Relaxed structures: R-3c PrAlO3(10-14) on Pnma LaGaO3(001)

1 cell of PrAlO3(10-14) on 1 of LaGaO3(001), with [1-210] along [100]; the film is strained by +3.3% and +2.9% in the plane and −1.6% along its normal. The learned potential PET-MAD placed the film on the substrate, for up to three pairs of terminations. DFT then relaxed up to 6 Å on each side of the interface, with the rest of the substrate held and the rest of the film rigid, and the same atoms of each slab alone.

The interface (14 Al, 14 Ga, 14 La, 84 O and 14 Pr atoms), relaxed in r2SCAN+rVV10:
140
Lattice="5.4908 0 0 0 7.7711 0 0 0 50.4" pbc="T T F"
O 4.547 0.043 6.751
O 4.545 3.844 6.751
O 2.488 5.83 7.36
La 0.047 1.947 7.671
La 5.476 5.832 7.674
O 2.627 1.942 7.816
Ga 2.943 3.956 7.756
Ga 2.944 7.705 7.757
O 1.28 4.029 8.908
O 1.281 7.627 8.912
O 3.949 4.169 9.358
O 3.951 7.482 9.356
O 5.372 1.943 10.084
La 2.821 1.944 10.438
Ga 0.012 0.014 10.47
Ga 0.012 3.873 10.471
La 2.604 5.829 10.454
O 0.125 5.828 10.812
O 1.51 0.305 11.711
O 1.51 3.58 11.71
O 4.265 0.287 11.997
O 4.265 3.599 11.997
O 2.795 5.828 12.849
Ga 2.745 0 13.23
La 0.122 1.943 13.202
Ga 2.745 3.886 13.23
La 5.369 5.828 13.259
O 2.696 1.943 13.612
O 1.226 4.173 14.464
O 1.226 7.484 14.464
O 3.972 4.173 14.752
O 3.972 7.484 14.752
O 5.441 1.943 15.604
Ga 0 0 15.985
La 2.867 1.943 16.014
Ga 0 3.886 15.985
La 2.624 5.828 15.957
O 0.05 5.828 16.367
O 1.519 0.287 17.219
O 1.519 3.599 17.219
O 4.265 0.287 17.507
O 4.265 3.599 17.507
O 2.795 5.828 18.359
Ga 2.745 0 18.741
La 0.122 1.943 18.712
Ga 2.745 3.886 18.741
La 5.369 5.828 18.769
O 2.696 1.943 19.122
O 1.224 4.159 19.965
O 1.288 7.505 20.037
O 4.026 7.45 20.187
O 3.963 4.176 20.267
O 5.419 1.944 21.131
La 2.812 1.93 21.524
Ga 0.002 3.886 21.486
La 2.651 5.834 21.49
Ga 5.468 7.764 21.484
O 0.083 5.827 21.852
O 1.53 3.598 22.705
O 4.093 0.208 22.841
O 1.359 0.3 22.867
O 4.277 3.7 23.022
O 2.616 5.828 23.989
Ga 2.751 0.009 24.241
La 0.009 1.917 24.245
Ga 2.728 3.868 24.247
La 5.449 5.791 24.262
O 2.852 1.946 24.541
O 1.135 3.938 25.43
O 4.241 7.504 25.511
O 1.437 7.728 25.713
O 3.965 4.15 25.763
O 5.296 1.944 26.807
Pr 2.737 1.905 26.941
Al 5.467 3.909 26.927
Pr 2.683 5.847 26.931
Al 5.455 7.745 26.933
O 0.166 5.831 27.099
O 1.525 3.696 28.063
O 3.922 7.731 28.087
O 1.208 0.213 28.364
O 4.265 3.932 28.398
Pr 5.444 1.958 29.536
Al 2.715 3.879 29.539
O 2.533 5.84 29.482
Al 2.723 0.03 29.553
O 2.915 1.959 29.626
Pr 5.464 5.819 29.562
O 1.157 3.805 30.679
O 4.266 7.649 30.692
O 1.521 0.117 31.015
O 3.909 4.057 31.017
Al 5.462 0.03 32.163
Pr 2.733 1.972 32.163
O 5.293 1.972 32.163
Al 5.462 3.914 32.163
O 0.14 5.858 32.163
Pr 2.7 5.858 32.163
O 1.525 3.837 33.298
O 3.908 7.724 33.298
O 1.162 0.129 33.639
O 4.271 4.013 33.639
Al 2.717 0.052 34.773
O 2.886 1.996 34.774
Pr 5.445 1.996 34.773
Al 2.716 3.939 34.773
O 2.548 5.881 34.773
Pr 5.479 5.881 34.773
O 1.162 3.862 35.909
O 4.27 7.746 35.909
O 1.526 0.151 36.249
O 3.908 4.038 36.25
Al 5.462 0.077 37.384
Pr 2.733 2.019 37.383
O 5.293 2.018 37.383
Al 5.462 3.962 37.384
O 0.14 5.905 37.384
Pr 2.7 5.905 37.383
O 1.538 3.877 38.501
O 3.894 7.766 38.5
O 1.167 0.161 38.894
O 4.267 4.045 38.895
Al 2.711 0.082 40.023
O 2.825 2.028 40.044
Pr 5.448 2.028 40.018
Al 2.723 3.967 40.024
O 2.609 5.912 40.042
Pr 5.478 5.914 40.018
O 4.261 0.024 41.045
O 1.173 3.911 41.048
O 1.481 0.147 41.646
O 3.954 4.033 41.653
Al 5.244 0.081 42.559
O 5.382 2.037 42.632
Al 0.192 3.967 42.561
O 0.056 5.925 42.634
Pr 2.745 2.043 42.729
Pr 2.692 5.93 42.728
O 3.77 0.057 43.627
O 1.663 3.942 43.633

The strained slab of R-3c PrAlO3(10-14) alone (14 Al, 42 O and 14 Pr atoms), relaxed in r2SCAN+rVV10:
70
Lattice="5.4908 0 0 0 7.7711 0 0 0 30.72" pbc="T T F"
O 1.666 0.023 6.542
O 3.779 3.909 6.542
Pr 2.766 1.913 7.457
Pr 2.679 5.799 7.457
O 5.352 1.916 7.555
Al 5.243 3.882 7.6
O 0.093 5.801 7.555
Al 0.203 7.767 7.6
O 1.51 3.787 8.493
O 3.936 7.673 8.493
O 1.153 0.065 9.128
O 4.292 3.951 9.128
O 2.865 1.933 10.09
Pr 5.445 1.936 10.13
Al 2.717 3.88 10.122
Pr 0 5.821 10.13
O 2.58 5.819 10.09
Al 2.729 7.765 10.122
O 1.151 3.79 11.226
O 4.294 7.675 11.226
O 1.575 0.097 11.652
O 3.871 3.982 11.652
Al 5.468 0.009 12.749
Pr 2.74 1.951 12.748
O 5.299 1.951 12.748
Al 5.468 3.894 12.749
O 0.146 5.837 12.749
Pr 2.706 5.837 12.748
O 1.531 3.816 13.884
O 3.914 7.703 13.884
O 1.168 0.109 14.225
O 4.277 3.992 14.224
Al 2.723 0.032 15.359
O 2.892 1.975 15.359
Pr 5.451 1.975 15.358
Al 2.722 3.918 15.359
O 2.554 5.86 15.358
Pr 5.485 5.861 15.359
O 1.168 3.841 16.494
O 4.276 7.725 16.494
O 1.532 0.13 16.834
O 3.914 4.018 16.835
Al 5.468 0.056 17.969
Pr 2.74 1.999 17.969
O 5.299 1.998 17.968
Al 5.468 3.941 17.969
O 0.146 5.884 17.969
Pr 2.706 5.884 17.969
O 1.544 3.857 19.087
O 3.9 7.745 19.085
O 1.173 0.141 19.479
O 4.273 4.025 19.48
Al 2.717 0.061 20.608
O 2.831 2.007 20.629
Pr 5.454 2.007 20.603
Al 2.729 3.946 20.609
O 2.615 5.891 20.627
Pr 5.484 5.894 20.604
O 4.267 0.003 21.631
O 1.179 3.89 21.634
O 1.487 0.126 22.232
O 3.96 4.013 22.238
Al 5.25 0.06 23.145
Al 0.198 3.946 23.146
O 5.388 2.016 23.218
O 0.062 5.904 23.22
Pr 2.751 2.022 23.314
Pr 2.698 5.91 23.314
O 3.776 0.037 24.212
O 1.669 3.921 24.218

The interface (14 Al, 14 Ga, 14 La, 84 O and 14 Pr atoms), relaxed in r2SCAN+rVV10:
140
Lattice="5.4908 0 0 0 7.7711 0 0 0 50.4" pbc="T T F"
O 0.704 3.737 6.718
O 4.388 7.751 6.692
O 2.873 5.605 7.378
La 5.369 1.809 7.734
Ga 2.332 3.85 7.68
La 5.309 5.69 7.681
Ga 2.888 7.601 7.745
O 2.819 2.04 7.879
O 1.222 7.546 8.589
O 4.173 4.099 9.231
O 1.477 4.109 9.329
O 3.905 7.564 9.389
O 0.019 1.887 10.154
La 2.812 2.017 10.467
Ga 0.026 3.872 10.546
La 2.698 5.786 10.505
Ga 5.462 0.005 10.575
O 0.095 5.875 10.871
O 1.559 0.274 11.7
O 1.473 3.578 11.867
O 4.265 0.287 12.058
O 4.265 3.599 12.058
O 2.795 5.828 12.91
Ga 2.745 0 13.291
La 0.122 1.943 13.263
Ga 2.745 3.886 13.291
La 5.369 5.828 13.32
O 2.696 1.943 13.673
O 1.226 4.173 14.524
O 1.226 7.484 14.524
O 3.972 4.173 14.813
O 3.972 7.484 14.813
O 5.441 1.943 15.665
Ga 0 0 16.046
Ga 0 3.886 16.046
La 2.624 5.828 16.018
La 2.867 1.943 16.075
O 0.05 5.828 16.428
O 1.519 0.287 17.28
O 1.519 3.599 17.28
O 4.265 0.287 17.568
O 4.265 3.599 17.568
O 2.795 5.828 18.42
Ga 2.745 0 18.802
La 0.122 1.943 18.773
Ga 2.745 3.886 18.802
La 5.369 5.828 18.83
O 2.696 1.943 19.183
O 1.221 7.503 20.024
O 1.289 4.146 20.099
O 4.026 4.21 20.245
O 3.96 7.477 20.328
O 5.405 1.942 21.198
Ga 5.463 3.895 21.545
Ga 5.487 7.77 21.546
La 2.804 1.958 21.584
La 2.649 5.823 21.554
O 0.09 5.83 21.909
O 1.523 0.292 22.765
O 1.347 3.58 22.931
O 4.079 3.698 22.896
O 4.268 0.168 23.082
O 2.585 5.829 24.062
Ga 2.717 0.018 24.308
La 5.485 1.969 24.304
Ga 2.74 3.876 24.302
La 5.439 5.868 24.322
O 2.863 1.94 24.591
O 1.122 7.741 25.489
O 4.229 4.157 25.57
O 1.425 3.906 25.775
O 3.952 7.501 25.821
O 5.266 1.94 26.875
Pr 2.72 1.978 26.998
Al 5.441 3.909 26.992
Pr 2.671 5.807 26.991
Al 5.452 7.747 26.986
O 0.166 5.824 27.148
O 1.507 0.191 28.124
O 3.907 3.937 28.146
O 1.192 3.668 28.423
O 4.247 7.707 28.455
O 2.509 5.814 29.545
Al 2.698 0.002 29.597
Pr 5.429 1.922 29.594
Al 2.707 3.853 29.611
Pr 5.45 5.832 29.619
O 2.907 1.924 29.678
O 1.142 0.08 30.738
O 4.25 4.006 30.751
O 1.504 3.761 31.072
O 3.894 7.596 31.074
Pr 2.718 1.91 32.221
O 5.277 1.911 32.22
Al 5.446 3.853 32.221
O 0.124 5.795 32.221
Pr 2.684 5.795 32.221
Al 5.446 7.739 32.221
O 1.509 0.045 33.356
O 3.892 3.929 33.356
O 1.146 3.753 33.697
O 4.255 7.64 33.696
O 2.87 1.886 34.831
Pr 5.43 1.886 34.831
Al 2.701 3.83 34.831
O 2.532 5.773 34.831
Pr 5.463 5.772 34.831
Al 2.7 7.715 34.831
O 1.147 0.02 35.966
O 4.254 3.908 35.966
O 1.51 3.731 36.306
O 3.892 7.615 36.307
Pr 2.718 1.863 37.441
O 5.277 1.864 37.441
Al 5.446 3.805 37.441
O 0.124 5.748 37.441
Pr 2.684 5.748 37.441
Al 5.446 7.692 37.441
O 1.523 0.005 38.559
O 3.878 3.888 38.557
O 1.152 3.721 38.951
O 4.251 7.608 38.952
O 2.81 1.854 40.102
Pr 5.432 1.854 40.075
Al 2.696 3.801 40.08
O 2.593 5.742 40.099
Pr 5.463 5.739 40.076
Al 2.707 7.686 40.081
O 4.245 3.859 41.103
O 1.157 7.742 41.106
O 1.465 3.735 41.704
O 3.938 7.62 41.711
Al 5.228 3.801 42.617
Al 0.176 7.687 42.619
O 5.366 1.845 42.69
O 0.04 5.728 42.692
Pr 2.729 1.839 42.786
Pr 2.676 5.723 42.786
O 3.754 3.825 43.684
O 1.648 7.712 43.69
